Relaxed structures from a DFT study of an O vacancy holding one H in amorphous InGaZnO4 of low density (5.24 g/cm³)

They can include metastable forms and reference structures, such as a clean host or a free molecule. Learned potentials proposed many of the starting structures, and made any amorphous part.

A periodic cell (Ga24HIn24O95Zn24, charge +1), relaxed in r2SCAN:
168
Lattice="13.4954 0 0 0 13.4954 0 0 0 13.4954" pbc="T T T"
Zn 11.664 1.597 0.12
O 9.726 1.455 0.208
Ga 5.981 7.676 0.202
O 2.057 12.733 0.276
In 8.903 13.038 0.292
O 4.655 0.986 0.471
O 12.811 10.403 0.454
O 13.019 0.197 0.644
O 4.756 10.925 0.578
Ga 0.793 5.925 0.691
O 2.557 6.438 0.755
O 1.985 9.683 0.811
Zn 8.549 2.773 0.892
Zn 2.869 3.628 0.866
O 5.759 5.978 0.869
Zn 8.955 8.201 0.963
Ga 11.079 10.496 0.981
In 5.777 12.667 0.991
O 0.803 4.124 1.093
O 10.568 12.23 1.216
Zn 1.209 0.791 1.338
Zn 2.849 11.293 1.33
O 4.693 8.214 1.502
Zn 0.304 9.112 1.5
O 7.655 12.134 1.746
O 13.335 7.07 1.753
O 11.936 2.049 2.138
O 10.092 7.282 2.196
Zn 13.087 3.564 2.418
In 3.972 6.332 2.373
Zn 4.937 9.851 2.392
In 11.814 13.38 2.45
O 2.375 1.577 2.61
In 4.47 1.62 2.63
O 3.421 4.238 2.632
Zn 11.621 6.295 2.586
O 8.483 9.349 2.626
O 8.91 3.093 2.743
O 11.334 9.886 2.778
O 5.246 13.253 2.97
O 6.008 2.916 3.053
O 11.455 4.448 3.122
Ga 7.888 10.973 3.138
O 3.423 10.813 3.243
Ga 10.605 2.63 3.374
Ga 10.021 8.705 3.359
O 13.199 12.273 3.377
O 0.545 9.341 3.516
O 10.239 0.726 3.568
Zn 0.617 7.35 3.763
O 6.198 10.403 3.816
Ga 12.734 10.613 3.848
Ga 7.595 2.713 3.949
O 2.517 7.358 3.949
In 2.203 3.121 3.998
O 5.05 6.151 4.147
O 0.37 3.754 4.246
Zn 2.346 9.604 4.379
O 12.457 6.641 4.473
O 8.918 11.681 4.501
In 4.596 12.061 4.524
Ga 9.05 -0.001 4.735
In 5.23 4.191 4.685
O 3.924 2.537 4.925
O 7.876 1.327 5.126
O 10.065 8.435 5.146
In 12.217 4.578 5.169
O 10.933 2.922 5.254
O 7.191 3.89 5.363
In 3.774 6.898 5.618
Ga 6.081 9.714 5.626
O 12.122 10.561 5.589
O 3.31 13.233 5.602
O 4.439 8.909 5.698
Zn 10.497 11.484 5.882
In 11.666 7.537 6.224
O 2.025 10.344 6.193
O 5.775 11.454 6.206
Zn 4.101 1.242 6.408
O 10.019 13.356 6.379
O 7.277 8.649 6.545
Zn 10.308 1.797 6.58
O 4.338 4.898 6.625
Ga 9.052 8.952 6.609
O 13.422 8.292 6.91
Zn 2.3 12.319 6.897
O 11.953 5.536 7.012
In 7.375 2.715 7.056
In 0.07 10.402 7.14
H 1.473 3.895 7.206
O 9.51 10.588 7.315
O 5.736 1.536 7.39
O 2.806 7.402 7.352
In 3.491 9.494 7.631
Zn 2.921 3.635 7.701
O 10.145 7.902 7.673
O 0.662 12.295 7.878
O 9.021 1.89 8.03
Ga 1.162 7.638 8.058
Zn 9.021 13.203 8.083
O 3.112 1.591 8.172
Ga 5.206 5.05 8.266
O 3.556 11.612 8.299
In 5.824 11.649 8.314
O 6.918 4.353 8.463
Zn 6.593 8.085 8.46
O 5.421 9.603 8.528
Ga 12.3 5.475 8.794
O 12.259 10.446 8.81
Ga 10.448 10.587 8.927
O 5.327 6.716 8.951
O 1.713 9.196 8.973
O 7.572 12.461 8.99
O 0.44 6.298 9.117
O 4.217 3.781 9.243
O 10.492 12.432 9.25
In 5.096 1.522 9.351
Ga 9.757 7.637 9.446
O 13.148 1.1 9.489
O 8.027 7.016 9.531
In 1.618 1.593 9.56
In 13.058 12.296 9.645
O 11.939 3.883 9.688
O 11.065 6.415 9.905
Zn 8.674 2.264 10.03
Ga 7.467 5.289 10.029
O 5.103 12.935 10.048
O 9.652 9.381 10.137
Ga 3.423 12.139 10.071
O 6.936 1.591 10.486
Ga 12.037 2.175 10.466
Zn 10.441 4.731 10.57
O 10.347 1.446 10.659
O 8.744 4.132 10.685
O 2.272 13.448 10.725
Zn 4.853 6.816 10.817
Ga 1.765 9.748 10.75
O 1.708 3.308 10.864
Zn 7.106 12.665 10.916
O 3.28 5.707 10.966
In 1.372 6.308 10.955
Ga 10.448 13.104 10.973
Ga 3.555 3.854 11.087
O 3.414 10.607 11.11
O 0.651 11.124 11.085
O 4.24 1.967 11.252
O 6.211 5.435 11.399
O 6.759 10.769 11.461
O 12.169 12.841 11.513
O 1.684 8.195 11.729
In 8.564 9.965 11.93
O 9.146 12.18 11.855
Zn 5.077 10.235 12.09
O 12.521 2.637 12.214
O 4.833 8.178 12.25
In 6.069 1.778 12.407
O 0.362 5.342 12.437
Ga 0.662 3.421 12.52
In 3.047 0.7 12.553
O 4.184 3.943 12.92
In 0.101 12.017 12.913
O 6.963 13.446 12.891
Ga 5.876 4.71 13.088
O 7.58 8.291 13.176
O 1.83 2.179 13.36
O 7.024 3.298 13.419
In 3.038 8.268 13.373
O 9.942 9.567 13.417

A periodic cell (Ga24HIn24O95Zn24, charge +1), relaxed in HSE06:
168
Lattice="13.4954 0 0 0 13.4954 0 0 0 13.4954" pbc="T T T"
Zn 11.647 1.616 0.118
O 9.699 1.435 0.216
O 2.044 12.747 0.195
Ga 5.977 7.64 0.266
In 8.916 13.011 0.268
O 4.638 0.937 0.357
O 12.815 10.411 0.44
O 13.013 0.21 0.649
O 4.766 10.897 0.558
Zn 2.829 3.717 0.743
Ga 0.774 5.917 0.681
O 2.572 6.331 0.75
Zn 8.524 2.739 0.913
O 5.745 5.922 0.883
O 2.029 9.626 0.888
In 5.798 12.628 0.927
Zn 8.956 8.179 0.977
Ga 11.083 10.485 0.969
O 0.755 4.123 1.081
Zn 2.868 11.304 1.205
O 10.572 12.213 1.221
Zn 1.242 0.759 1.335
Zn 0.296 9.111 1.483
O 4.682 8.142 1.57
O 13.334 7.086 1.724
O 7.664 12.086 1.687
O 11.881 2.054 2.125
O 10.085 7.253 2.216
In 4.473 1.663 2.359
Zn 13.065 3.535 2.428
In 3.988 6.177 2.395
Zn 4.879 9.822 2.401
In 11.808 13.389 2.44
O 3.489 4.003 2.532
Zn 11.632 6.293 2.601
O 8.492 9.338 2.644
O 2.423 1.412 2.697
O 8.831 3.061 2.78
O 11.344 9.838 2.751
O 5.3 13.33 2.856
O 11.442 4.443 3.126
Ga 7.886 10.967 3.114
O 3.439 10.946 3.189
O 13.197 12.238 3.305
Ga 10.564 2.634 3.383
O 5.828 2.794 3.393
Ga 10.019 8.678 3.365
O 0.558 9.347 3.545
O 10.254 0.722 3.579
Zn 0.662 7.335 3.74
O 6.185 10.422 3.78
Ga 12.689 10.606 3.825
In 2.215 3.042 3.942
O 2.469 6.837 3.875
Ga 7.544 2.724 4.034
O 5.056 6.061 4.17
O 0.367 3.647 4.25
Zn 2.178 10.103 4.345
In 4.709 12.154 4.433
O 12.486 6.624 4.481
O 8.893 11.702 4.475
Ga 9.049 0.012 4.736
In 5.184 4.179 4.925
In 12.246 4.551 5.149
O 10.112 8.441 5.147
O 7.923 1.351 5.175
O 10.922 2.937 5.251
O 7.191 3.922 5.44
O 3.546 2.899 5.492
In 3.73 6.936 5.547
O 3.384 13.249 5.533
O 4.414 8.929 5.641
Ga 6.058 9.726 5.609
O 12.115 10.656 5.562
Zn 10.442 11.485 5.89
O 5.788 11.482 6.149
In 11.681 7.494 6.229
O 1.97 10.455 6.206
Zn 4.167 1.208 6.408
O 9.997 13.357 6.384
O 7.278 8.662 6.506
Zn 10.313 1.79 6.573
Ga 9.059 8.905 6.601
O 4.322 5.072 6.737
Zn 2.344 12.415 6.899
O 12.039 5.511 7.003
O 13.328 8.39 6.996
In 0.014 10.506 7.128
In 7.418 2.805 7.151
O 2.71 7.499 7.233
O 9.553 10.518 7.322
O 5.787 1.616 7.367
Zn 3.014 3.55 7.441
O 10.114 7.8 7.637
In 3.463 9.519 7.579
H 1.448 3.467 7.909
O 0.679 12.37 7.851
O 9.053 1.932 8.053
Ga 1.126 7.713 8.065
Zn 8.979 13.26 8.092
O 3.214 1.395 8.182
O 3.569 11.623 8.271
In 5.798 11.656 8.257
Ga 5.176 5.095 8.373
Zn 6.579 8.095 8.438
O 5.409 9.619 8.419
O 6.921 4.436 8.501
Ga 12.333 5.476 8.798
O 12.281 10.579 8.831
Ga 10.466 10.631 8.939
O 7.526 12.456 8.948
O 5.329 6.765 9.03
O 1.761 9.207 9.006
O 0.456 6.339 9.121
O 4.244 3.724 9.223
O 10.395 12.455 9.245
In 5.104 1.512 9.322
In 1.618 1.742 9.383
Ga 9.783 7.644 9.431
O 13.175 1.136 9.481
O 8.047 7.056 9.561
O 11.956 3.899 9.702
In 13.195 12.364 9.671
O 11.1 6.436 9.895
Ga 3.417 12.192 10.034
O 5.117 12.932 10.039
Zn 8.711 2.304 10.069
Ga 7.504 5.334 10.063
O 9.71 9.382 10.134
O 6.945 1.657 10.442
Ga 12.05 2.18 10.457
O 2.232 0.008 10.614
Zn 10.495 4.773 10.62
O 10.367 1.446 10.683
O 8.788 4.181 10.713
Ga 1.816 9.762 10.778
O 1.721 3.274 10.89
O 3.281 5.695 10.887
Zn 4.859 6.812 10.888
Zn 7.086 12.573 10.879
Ga 3.554 3.84 11.025
In 1.397 6.337 10.95
Ga 10.464 13.097 10.955
O 3.444 10.657 11.085
O 0.686 11.129 11.116
O 4.257 1.953 11.232
O 6.254 5.45 11.438
O 6.795 10.694 11.457
O 12.191 12.851 11.478
O 1.738 8.202 11.758
In 8.604 9.932 11.924
O 9.197 12.142 11.866
Zn 5.084 10.199 12.067
O 12.506 2.655 12.211
In 6.08 1.731 12.338
O 4.822 8.162 12.322
In 2.977 0.74 12.441
O 0.389 5.35 12.416
Ga 0.651 3.415 12.499
O 4.174 3.966 12.848
O 6.973 13.41 12.839
In 0.07 12.039 12.907
Ga 5.874 4.676 13.079
O 7.564 8.257 13.219
O 1.817 2.178 13.381
In 3.044 8.196 13.447
O 9.952 9.533 13.419
O 6.938 3.216 13.487

A periodic cell (Ga24HIn24O95Zn24, charge +1), relaxed in r2SCAN:
168
Lattice="13.4954 0 0 0 13.4954 0 0 0 13.4954" pbc="T T T"
Zn 11.665 1.654 0.175
Ga 6.035 7.699 0.177
O 9.72 1.498 0.281
O 2.032 12.703 0.292
In 8.86 13.089 0.317
O 4.582 1.006 0.443
O 12.803 10.414 0.489
O 12.984 0.192 0.624
O 4.765 10.911 0.599
Ga 0.807 5.914 0.731
Zn 2.85 3.65 0.753
O 5.898 5.965 0.806
O 2.614 6.346 0.776
O 1.995 9.647 0.826
Zn 8.537 2.803 0.97
Zn 9 8.23 0.977
Ga 11.069 10.54 0.999
In 5.724 12.697 1.04
O 0.815 4.107 1.083
O 10.53 12.265 1.211
Zn 2.845 11.27 1.337
Zn 1.158 0.726 1.396
O 4.752 8.135 1.516
Zn 0.299 9.116 1.517
O 13.364 7.078 1.771
O 7.617 12.207 1.8
O 12.012 2.06 2.179
In 4.197 6.071 2.195
O 10.16 7.33 2.209
O 3.782 3.949 2.37
Zn 4.921 9.788 2.406
In 11.772 13.413 2.446
In 4.261 1.767 2.486
Zn 13.367 3.433 2.595
Zn 11.637 6.258 2.61
O 8.497 9.381 2.647
O 2.204 1.4 2.818
O 8.891 3.19 2.814
O 11.296 9.999 2.813
O 5.031 13.342 2.914
O 11.625 4.418 3.112
O 3.409 10.767 3.236
Ga 7.896 11.011 3.154
O 5.913 2.65 3.364
Ga 10.642 2.702 3.37
Ga 10.05 8.748 3.376
O 13.207 12.368 3.379
O 10.201 0.792 3.536
O 0.483 9.399 3.507
Zn 0.585 7.399 3.802
O 6.191 10.431 3.809
Ga 12.731 10.702 3.852
Ga 7.588 2.811 4.054
O 4.879 5.995 4.124
O 2.437 7.547 4.069
O 0.573 3.568 4.408
Zn 2.309 9.571 4.388
In 4.571 12.056 4.445
O 12.48 6.6 4.497
O 8.89 11.752 4.53
In 4.974 4.029 4.704
Ga 9.073 0.069 4.762
In 1.644 1.762 4.783
In 12.389 4.505 5.167
O 10.11 8.443 5.154
O 8.033 1.483 5.265
O 10.943 2.974 5.255
O 3.529 2.631 5.435
O 7.012 3.963 5.421
O 3.249 13.253 5.525
In 3.728 6.927 5.581
Ga 6.092 9.766 5.637
O 12.134 10.664 5.596
O 4.493 8.898 5.735
Zn 10.5 11.547 5.913
H 0.707 0.991 6.001
In 11.672 7.465 6.237
O 2.018 10.363 6.201
O 5.733 11.52 6.179
Zn 4.278 1.017 6.421
O 10.037 13.409 6.406
O 7.31 8.715 6.547
Zn 10.251 1.877 6.569
Ga 9.094 8.971 6.607
O 4.299 4.961 6.698
Zn 2.275 12.316 6.882
O 12.034 5.483 7.021
O 13.386 8.305 6.957
In 7.384 2.822 7.099
In 0.05 10.415 7.149
O 9.527 10.606 7.323
O 5.749 1.585 7.431
Zn 3.411 3.328 7.357
O 2.799 7.426 7.35
In 3.499 9.503 7.627
O 10.157 7.888 7.669
O 0.673 12.29 7.91
O 9.011 1.96 8.076
Ga 1.165 7.663 8.074
Zn 9.025 13.279 8.104
O 3.041 1.595 8.153
Ga 5.189 5.129 8.331
O 3.569 11.652 8.265
In 5.839 11.676 8.305
Zn 6.617 8.135 8.447
O 6.925 4.449 8.468
O 5.435 9.647 8.516
Ga 12.313 5.488 8.814
O 12.255 10.475 8.83
Ga 10.448 10.631 8.938
O 5.32 6.804 8.963
O 1.734 9.203 9.003
O 7.557 12.535 8.99
O 0.477 6.278 9.113
O 4.316 3.731 9.251
O 10.461 12.468 9.264
In 5.133 1.525 9.402
O 13.152 1.117 9.526
O 8.049 7.076 9.526
Ga 9.786 7.675 9.45
In 1.622 1.603 9.614
O 11.959 3.904 9.726
In 13.089 12.294 9.676
O 11.085 6.442 9.914
Ga 7.515 5.351 10.022
Ga 3.424 12.138 10.048
O 5.101 12.943 10.047
Zn 8.68 2.303 10.078
O 9.669 9.414 10.146
O 6.935 1.641 10.541
Ga 12.036 2.19 10.496
Zn 10.473 4.76 10.611
O 10.345 1.468 10.702
O 8.765 4.182 10.704
O 2.232 13.406 10.711
Zn 4.85 6.862 10.826
Ga 1.79 9.738 10.787
O 1.702 3.324 10.893
O 3.3 5.709 10.867
Zn 7.111 12.665 10.936
Ga 3.562 3.854 11.032
In 1.391 6.306 10.967
Ga 10.443 13.121 10.99
O 3.433 10.621 11.101
O 0.645 11.089 11.121
O 4.179 1.918 11.243
O 6.26 5.513 11.379
O 6.761 10.768 11.454
O 12.16 12.817 11.51
O 1.741 8.177 11.76
In 8.576 9.99 11.937
O 9.116 12.227 11.873
Zn 5.076 10.263 12.118
O 12.507 2.664 12.243
O 4.843 8.192 12.273
In 6.008 1.782 12.439
In 2.987 0.657 12.545
O 0.383 5.364 12.46
Ga 0.647 3.431 12.57
O 4.24 3.962 12.817
In 0.079 12.009 12.924
O 6.911 13.451 12.92
Ga 5.938 4.704 13.007
O 7.634 8.311 13.174
O 1.811 2.142 13.391
In 3.064 8.219 13.44
O 9.957 9.601 13.42
O 7.012 3.275 13.458

A periodic cell (Ga24HIn24O95Zn24, charge +1), relaxed in HSE06:
168
Lattice="13.4954 0 0 0 13.4954 0 0 0 13.4954" pbc="T T T"
Zn 11.652 1.669 0.164
Ga 6.05 7.681 0.177
O 9.7 1.487 0.277
O 2.029 12.705 0.284
In 8.856 13.079 0.302
O 4.589 0.995 0.439
O 12.802 10.429 0.479
O 12.977 0.205 0.614
O 4.775 10.912 0.609
Zn 2.842 3.635 0.72
Ga 0.819 5.906 0.731
O 5.927 5.94 0.789
O 2.624 6.337 0.806
O 2.021 9.622 0.848
Zn 8.53 2.803 0.967
Zn 9.005 8.237 0.982
Ga 11.07 10.549 0.993
In 5.731 12.69 1.043
O 0.8 4.101 1.065
O 10.527 12.271 1.198
Zn 2.854 11.263 1.322
Zn 1.168 0.714 1.396
O 4.779 8.1 1.527
Zn 0.302 9.128 1.505
O 13.368 7.069 1.762
O 7.621 12.202 1.789
O 11.981 2.07 2.166
In 4.25 6.003 2.16
O 10.157 7.332 2.219
O 3.814 3.91 2.303
Zn 4.911 9.767 2.414
In 11.751 13.432 2.426
In 4.276 1.766 2.48
Zn 13.333 3.448 2.578
Zn 11.634 6.259 2.607
O 8.504 9.387 2.655
O 2.222 1.403 2.82
O 8.867 3.184 2.819
O 11.285 10.007 2.803
O 5.045 13.344 2.906
O 11.603 4.42 3.115
O 3.419 10.773 3.246
Ga 7.89 11.013 3.151
O 13.178 12.388 3.349
O 5.876 2.643 3.447
Ga 10.624 2.707 3.375
Ga 10.052 8.751 3.378
O 10.201 0.8 3.542
O 0.46 9.424 3.493
Zn 0.56 7.422 3.794
O 6.195 10.419 3.808
Ga 12.715 10.728 3.834
Ga 7.574 2.823 4.072
O 4.802 5.957 4.121
O 2.392 7.587 4.131
O 0.548 3.577 4.392
Zn 2.286 9.592 4.393
In 4.58 12.065 4.436
O 12.473 6.591 4.508
O 8.876 11.772 4.518
Ga 9.066 0.082 4.759
In 1.642 1.806 4.765
In 4.982 4.034 4.779
In 12.377 4.503 5.161
O 10.134 8.445 5.154
O 8.032 1.495 5.267
O 10.938 2.982 5.256
O 7.025 3.978 5.444
O 3.496 2.67 5.474
O 3.282 13.238 5.541
In 3.703 6.941 5.578
Ga 6.088 9.759 5.633
O 12.135 10.716 5.578
O 4.501 8.883 5.755
Zn 10.471 11.547 5.908
H 0.727 0.996 5.969
In 11.676 7.445 6.245
O 2 10.355 6.223
O 5.733 11.512 6.162
Zn 4.247 1.048 6.44
O 10.021 13.413 6.401
O 7.316 8.714 6.535
Zn 10.256 1.873 6.573
Ga 9.099 8.941 6.601
O 4.31 4.983 6.717
Zn 2.28 12.3 6.882
O 12.06 5.474 7.021
O 13.35 8.329 6.994
In 7.383 2.835 7.115
In 0.022 10.438 7.127
O 2.774 7.433 7.342
O 9.548 10.566 7.317
O 5.731 1.635 7.441
Zn 3.398 3.356 7.396
In 3.491 9.492 7.632
O 10.146 7.843 7.655
O 0.667 12.288 7.909
O 9.005 1.972 8.074
Ga 1.152 7.684 8.081
Zn 9.008 13.291 8.104
O 3.039 1.608 8.178
Ga 5.205 5.137 8.343
O 3.57 11.641 8.274
In 5.823 11.669 8.277
Zn 6.611 8.135 8.431
O 6.936 4.459 8.478
O 5.429 9.652 8.493
Ga 12.323 5.484 8.816
O 12.255 10.496 8.825
Ga 10.449 10.631 8.937
O 5.33 6.807 8.974
O 1.764 9.18 9.04
O 7.532 12.52 8.96
O 0.472 6.297 9.126
O 4.323 3.743 9.256
O 10.422 12.458 9.26
In 5.144 1.527 9.41
Ga 9.796 7.668 9.444
O 13.165 1.112 9.538
O 8.063 7.078 9.532
In 1.627 1.586 9.624
O 11.957 3.902 9.719
In 13.117 12.273 9.681
O 11.1 6.447 9.914
Ga 7.532 5.36 10.027
O 5.111 12.945 10.027
Zn 8.692 2.322 10.086
O 9.688 9.404 10.144
Ga 3.443 12.136 10.052
O 6.94 1.655 10.536
Ga 12.04 2.189 10.483
Zn 10.504 4.778 10.646
O 10.357 1.458 10.696
O 8.79 4.201 10.707
O 2.263 13.41 10.719
O 3.278 5.712 10.843
Zn 4.844 6.845 10.835
Ga 1.813 9.741 10.811
O 1.707 3.3 10.889
Zn 7.11 12.617 10.914
Ga 3.552 3.86 11.018
In 1.391 6.343 10.968
Ga 10.447 13.112 10.976
O 3.452 10.628 11.109
O 0.668 11.096 11.136
O 4.199 1.915 11.252
O 6.274 5.512 11.377
O 6.784 10.734 11.463
O 12.162 12.792 11.486
O 1.756 8.185 11.792
In 8.596 9.972 11.931
O 9.126 12.221 11.871
Zn 5.091 10.245 12.128
O 12.498 2.682 12.229
O 4.841 8.176 12.296
In 6.021 1.748 12.426
In 2.993 0.667 12.549
O 0.414 5.369 12.453
Ga 0.644 3.432 12.554
O 4.227 3.989 12.788
In 0.069 12.024 12.921
O 6.905 13.425 12.915
Ga 5.938 4.682 12.985
O 7.643 8.297 13.174
O 1.802 2.137 13.375
O 6.992 3.247 13.45
O 9.961 9.604 13.418
In 3.079 8.194 13.471

A periodic cell (Ga24HIn24O95Zn24, charge +1), relaxed in r2SCAN:
168
Lattice="13.4954 0 0 0 13.4954 0 0 0 13.4954" pbc="T T T"
O 2.024 12.768 0.045
Zn 11.612 1.732 0.148
Ga 6.074 7.773 0.113
O 9.689 1.535 0.335
In 8.859 13.113 0.376
O 4.558 1.085 0.496
O 12.856 10.503 0.545
O 12.931 0.203 0.605
O 4.772 11.058 0.603
Zn 2.894 3.717 0.745
O 5.937 6.05 0.76
O 2.671 6.452 0.782
O 2.034 9.735 0.809
Ga 0.91 5.873 0.929
Zn 9.084 8.244 1.012
Ga 11.111 10.589 1.038
Zn 1.15 0.858 1.079
Zn 8.56 2.879 1.084
Zn 2.865 11.395 1.195
In 5.707 12.846 1.16
O 10.532 12.296 1.312
O 1.051 4.174 1.536
O 4.803 8.258 1.452
Zn 0.362 9.128 1.509
O 13.426 7.126 1.831
O 7.614 12.242 1.863
O 11.976 2.13 2.13
In 4.273 6.15 2.161
O 3.86 4.039 2.329
O 10.294 7.356 2.265
In 11.803 0.002 2.427
Zn 4.901 9.911 2.368
O 2.281 1.037 2.557
In 4.22 1.911 2.717
Zn 13.456 3.255 2.723
O 8.587 9.411 2.661
Zn 11.728 6.229 2.791
O 9.058 3.248 2.92
O 11.369 10.089 2.87
O 5.127 0.01 3.072
O 6.055 2.835 3.184
O 3.415 10.944 3.24
Ga 7.931 11.021 3.177
O 11.933 4.393 3.395
Ga 10.133 8.788 3.412
Ga 10.791 2.768 3.541
O 0.586 9.494 3.496
O 13.324 12.475 3.508
O 10.358 0.827 3.673
O 6.207 10.461 3.806
Zn 0.623 7.487 3.872
Ga 12.806 10.707 3.914
Ga 7.641 2.838 4.039
O 4.987 6.128 4.059
O 2.475 7.599 4.095
In 1.453 0.136 4.175
Zn 2.445 9.6 4.397
O 0.377 1.932 4.45
O 8.94 11.761 4.545
In 4.653 12.149 4.505
O 12.552 6.684 4.599
In 5.061 4.147 4.656
Ga 9.13 0.078 4.79
O 3.525 2.645 4.849
H 13.033 1.901 4.958
O 7.984 1.427 5.203
O 10.148 8.543 5.198
O 11.315 2.858 5.405
O 7.055 3.924 5.444
In 12.861 4.561 5.461
O 3.047 13.264 5.465
In 3.755 6.906 5.589
Ga 6.068 9.76 5.602
O 12.21 10.772 5.628
Zn 1.733 3.209 5.727
O 4.449 8.93 5.696
Zn 10.518 11.548 5.941
O 2.016 10.4 6.2
O 5.688 11.498 6.211
In 11.644 7.48 6.307
Zn 3.855 1.521 6.419
O 10.074 13.421 6.432
O 4.277 5.017 6.492
O 7.288 8.728 6.516
Ga 9.065 9.02 6.629
Zn 10.335 1.908 6.658
In 7.245 2.611 7.025
O 13.382 8.313 7.021
Zn 2.301 12.29 6.966
O 11.931 5.557 7.143
In 0.071 10.401 7.224
O 2.153 1.999 7.275
O 9.518 10.651 7.349
O 5.511 1.435 7.394
O 2.808 7.446 7.39
In 3.481 9.505 7.607
O 10.132 7.971 7.711
O 0.616 12.365 7.828
O 8.955 1.9 8.027
Ga 1.174 7.66 8.128
Zn 9.019 13.244 8.086
Ga 4.929 4.838 8.181
In 5.834 11.639 8.343
O 3.58 11.657 8.281
O 6.683 4.127 8.449
Zn 6.524 8.02 8.37
O 5.399 9.575 8.519
Ga 12.27 5.588 8.919
O 5.455 6.464 8.939
O 12.248 10.545 8.863
O 1.708 9.276 8.981
Ga 10.436 10.647 8.974
O 7.557 12.504 8.977
In 1.601 1.832 9.217
O 4.158 3.49 9.238
O 0.427 6.377 9.254
O 10.447 12.492 9.292
O 7.984 7.043 9.403
O 13.135 1.207 9.46
In 5.306 1.58 9.457
Ga 9.694 7.698 9.469
In 13.061 12.433 9.614
O 11.896 3.986 9.801
Ga 7.265 5.337 9.81
Zn 8.671 2.325 10.003
O 11.003 6.508 10.002
Ga 3.408 12.248 10.035
O 5.118 12.974 10.033
O 9.627 9.44 10.176
O 2.326 0.205 10.442
Ga 12.01 2.236 10.458
O 8.601 4.206 10.49
Zn 10.289 4.809 10.518
O 7.052 1.476 10.632
O 10.329 1.514 10.701
O 3.276 5.726 10.736
O 1.721 3.331 10.753
Zn 4.849 6.838 10.775
Ga 1.806 9.818 10.758
Zn 7.133 12.744 10.944
Ga 3.583 3.874 10.99
O 0.71 11.234 11.022
Ga 10.425 13.172 11.004
In 1.401 6.343 11.083
O 3.43 10.734 11.107
O 4.357 1.971 11.313
O 6.236 5.519 11.365
O 6.786 10.843 11.473
O 12.16 12.887 11.485
O 1.759 8.261 11.754
O 9.143 12.265 11.933
In 8.592 10.042 11.984
Zn 5.086 10.367 12.102
O 12.528 2.65 12.212
O 4.874 8.246 12.2
Ga 0.687 3.398 12.33
In 3.053 0.769 12.428
In 6.092 1.806 12.553
O 0.553 5.262 12.624
O 4.203 4.079 12.786
In 0.063 12.036 12.844
Ga 5.941 4.745 13
O 6.929 13.472 13.026
O 7.709 8.363 13.196
O 1.817 2.268 13.298
In 3.112 8.303 13.421
O 7.079 3.361 13.479
O 10.012 9.648 13.458
